Relaxed structures from a DFT study of the aqueous equilibrium [Ru(H2O)6]³⁺ + C3H5NO2S²⁻ ⇌ [Ru(C3H5NO2S)(H2O)3]⁺ + 3 H2O; ligand, in any protonation state: L-cysteinate

They can include metastable forms and fragments. Learned potentials proposed many of the starting structures.

A dissolved species (3 C, 11 H, 1 N, 5 O, 1 Ru and 1 S atoms, charge +1, doublet), relaxed in B3LYP-D4 in a continuum of water:
22
pbc="F F F"
Ru 0.661 0.299 -0.22
N -1.104 -0.738 -0.563
C -1.849 -0.5 0.704
C -1.101 -1.234 1.822
S 0.701 -0.847 1.707
C -1.814 1.016 0.949
O -0.718 1.591 0.557
O -2.741 1.607 1.503
H -0.995 -1.743 -0.732
H -1.626 -0.366 -1.363
H -2.89 -0.848 0.637
H -1.482 -0.94 2.809
H -1.237 -2.32 1.708
O 2.374 1.556 0.174
O 0.531 1.44 -2.086
O 2.005 -0.976 -1.264
H 2.299 2.098 0.977
H 3.23 1.1 0.249
H -0.263 1.302 -2.629
H 1.287 1.338 -2.689
H 1.791 -1.924 -1.243
H 2.94 -0.911 -1.006

A dissolved species (3 C, 13 H, 1 N, 6 O, 1 Ru and 1 S atoms, charge +1, doublet), relaxed in B3LYP-D4 in a continuum of water:
25
pbc="F F F"
Ru 0.616 -0.691 -0.035
N -0.777 0.573 0.868
C -1.024 1.856 0.148
C 0.314 2.391 -0.351
S 1.194 1.067 -1.273
C -2.062 1.708 -0.989
O -2.42 2.767 -1.543
O -2.502 0.549 -1.273
H -1.671 0.092 1.009
H -0.438 0.802 1.808
H -1.457 2.578 0.859
H 0.176 3.258 -1.011
H 0.943 2.695 0.5
O 1.974 -0.189 1.501
O -0.796 -1.339 -1.417
O 2.032 -2.073 -0.911
O 0.046 -2.397 1.214
H 0.135 -3.267 0.788
H -1.566 -0.67 -1.381
H 2.843 -0.619 1.425
H 1.833 -2.309 -1.832
H 2.961 -1.787 -0.913
H 1.65 -0.404 2.393
H -1.157 -2.211 -1.184
H -0.846 -2.379 1.599

A dissolved species (3 C, 11 H, 1 N, 5 O, 1 Ru and 1 S atoms, charge +1, doublet), relaxed in B3LYP-D4 in a continuum of water:
22
pbc="F F F"
Ru -0.478 0.157 -0.561
N 0.336 -1.113 0.862
C 1.378 -0.25 1.482
C 2.458 0.001 0.424
S 1.656 0.486 -1.167
C 0.683 1.068 1.852
O -0.25 1.426 1.022
O 1.02 1.73 2.833
H 0.756 -1.972 0.49
H -0.35 -1.409 1.565
H 1.813 -0.712 2.379
H 3.151 0.79 0.747
H 3.036 -0.921 0.259
O -2.523 -0.235 0.095
O -1.37 1.602 -1.897
O -0.866 -1.229 -2.144
H -3.199 0.311 -0.342
H -2.674 -0.133 1.05
H -1.045 2.512 -1.793
H -1.273 1.398 -2.843
H -1.814 -1.409 -2.27
H -0.445 -2.099 -2.043

A dissolved species (3 C, 11 H, 1 N, 5 O, 1 Ru and 1 S atoms, charge +1, doublet), relaxed in B3LYP-D4 in a continuum of water:
22
pbc="F F F"
Ru -0.638 -0.227 -0.327
N 1.306 0.495 -0.246
C 1.6 0.419 1.212
C 0.705 1.445 1.916
S -1.023 1.281 1.288
C 1.227 -1.002 1.655
O 0.204 -1.501 1.028
O 1.833 -1.586 2.553
H 1.963 -0.087 -0.775
H 1.43 1.454 -0.588
H 2.66 0.616 1.426
H 1.064 2.462 1.698
H 0.72 1.299 3.005
O -2.593 -1.148 -0.326
O -0.184 -1.705 -1.873
O -1.456 1.011 -1.868
H -1.649 0.525 -2.689
H -0.79 -1.73 -2.632
H -3.321 -0.567 -0.605
H -2.871 -1.52 0.527
H -0.9 1.762 -2.133
H 0.713 -1.697 -2.246

A dissolved species (3 C, 11 H, 1 N, 5 O, 1 Ru and 1 S atoms, charge +1, doublet), relaxed in B3LYP-D4 in a continuum of water:
22
pbc="F F F"
Ru -0.14 0.175 -0.717
N -0.578 -0.993 0.94
C 0.314 -0.403 1.975
C 1.759 -0.714 1.569
S 1.995 -0.301 -0.215
C 0.068 1.112 1.944
O -0.19 1.584 0.761
O 0.149 1.807 2.957
H -0.389 -1.995 0.833
H -1.56 -0.915 1.226
H 0.098 -0.8 2.977
H 2.471 -0.142 2.179
H 1.96 -1.786 1.713
O 0.263 1.56 -2.327
O -2.248 0.605 -1.11
O -0.355 -1.304 -2.228
H 0.743 2.36 -2.055
H 0.766 1.201 -3.078
H -2.404 1.207 -1.857
H -2.731 0.986 -0.358
H 0.017 -2.18 -2.025
H -0.009 -1.066 -3.105

A dissolved species (3 C, 13 H, 1 N, 6 O, 1 Ru and 1 S atoms, charge +1, doublet), relaxed in B3LYP-D4 in a continuum of water:
25
pbc="F F F"
Ru -0.506 -0.586 -0.47
N 0.146 0.431 1.233
C 1.469 1.11 1.093
C 2.405 0.179 0.33
S 1.586 -0.389 -1.214
C 1.361 2.503 0.431
O 2.403 3.189 0.431
O 0.242 2.878 -0.045
H 0.225 -0.247 1.999
H -0.55 1.116 1.547
H 1.879 1.286 2.1
H 2.642 -0.705 0.941
H 3.345 0.685 0.072
O -1.186 1.184 -1.265
O -1.186 -1.609 -2.255
O -2.538 -0.851 0.324
O -0.08 -2.408 0.511
H -0.657 1.944 -0.824
H -1.1 1.273 -2.229
H -2.153 -1.682 -2.31
H -0.856 -2.517 -2.357
H -3.243 -0.813 -0.344
H -2.807 -0.231 1.022
H -0.611 -2.541 1.316
H -0.229 -3.2 -0.035

A dissolved species (3 C, 11 H, 1 N, 5 O, 1 Ru and 1 S atoms, charge +1, doublet), relaxed in B3LYP-D4 in a continuum of water:
22
pbc="F F F"
Ru 0.22 0.717 0.1
N 0.208 -1.297 0.6
C -0.475 -1.9 -0.578
C -1.93 -1.419 -0.559
S -1.967 0.407 -0.287
C 0.247 -1.361 -1.821
O 0.679 -0.142 -1.697
O 0.365 -2.03 -2.848
H 1.153 -1.682 0.703
H -0.294 -1.529 1.463
H -0.428 -2.998 -0.56
H -2.471 -1.909 0.265
H -2.439 -1.665 -1.501
O 2.375 0.946 0.426
O -0.012 1.537 2.047
O 0.325 2.758 -0.603
H 2.868 0.144 0.665
H -0.29 2.469 2.087
H -0.198 3.405 -0.099
H 0.054 2.875 -1.529
H -0.614 1.057 2.641
H 2.624 1.618 1.084

A dissolved species with 12 outer waters (3 C, 35 H, 1 N, 17 O, 1 Ru and 1 S atoms, charge +1, doublet), relaxed in B3LYP-D4 in a continuum of water:
58
pbc="F F F"
Ru 0.46 0.296 -0.612
N 1.363 -0.89 0.839
C 2.447 -0.005 1.337
C 3.462 0.19 0.205
S 2.558 0.592 -1.351
C 1.794 1.334 1.678
O 0.801 1.648 0.91
O 2.221 2.058 2.585
H 1.767 -1.782 0.511
H 0.728 -1.095 1.623
H 2.937 -0.42 2.23
H 4.171 0.994 0.445
H 4.03 -0.739 0.053
O -1.594 -0.038 0.157
O -0.498 1.708 -1.957
O -0.034 -1.146 -2.085
H -2.178 -0.139 -0.628
H -1.953 0.764 0.635
H -0.608 2.562 -1.478
H 0.009 1.898 -2.799
H -0.967 -1.01 -2.374
H 0.055 -2.112 -1.823
O 1.318 -0.647 -4.485
H 0.867 -0.905 -3.649
H 0.811 -1.083 -5.187
O -0.716 3.661 -0.039
H -0.488 4.602 -0.006
H -0.007 3.179 0.445
O -1.359 1.601 3.814
H -1.839 1.788 2.979
H -0.729 2.354 3.894
O 0.469 3.718 3.858
H 1.134 3.224 3.318
H 0.137 4.416 3.272
O -1.453 -4.474 0.467
H -2.277 -4.854 0.129
H -1.726 -3.658 0.959
O -2.069 -2.177 1.808
H -1.958 -1.418 1.185
H -2.99 -2.134 2.106
O -2.533 2.155 1.334
H -2.034 2.863 0.86
H -3.474 2.346 1.203
O 0.867 2.032 -4.211
H 0.317 2.369 -4.935
H 1.041 1.082 -4.434
O -2.527 -0.113 -2.424
H -3.296 -0.114 -3.013
H -2.086 0.757 -2.518
O 0.235 -3.686 -1.455
H -0.425 -4.004 -0.776
H 0.147 -4.278 -2.217
O -0.167 -0.895 3.452
H -0.884 -1.405 3.022
H -0.548 0.007 3.574
O 2.658 -3.346 -0.211
H 1.827 -3.595 -0.68
H 2.785 -4.036 0.457
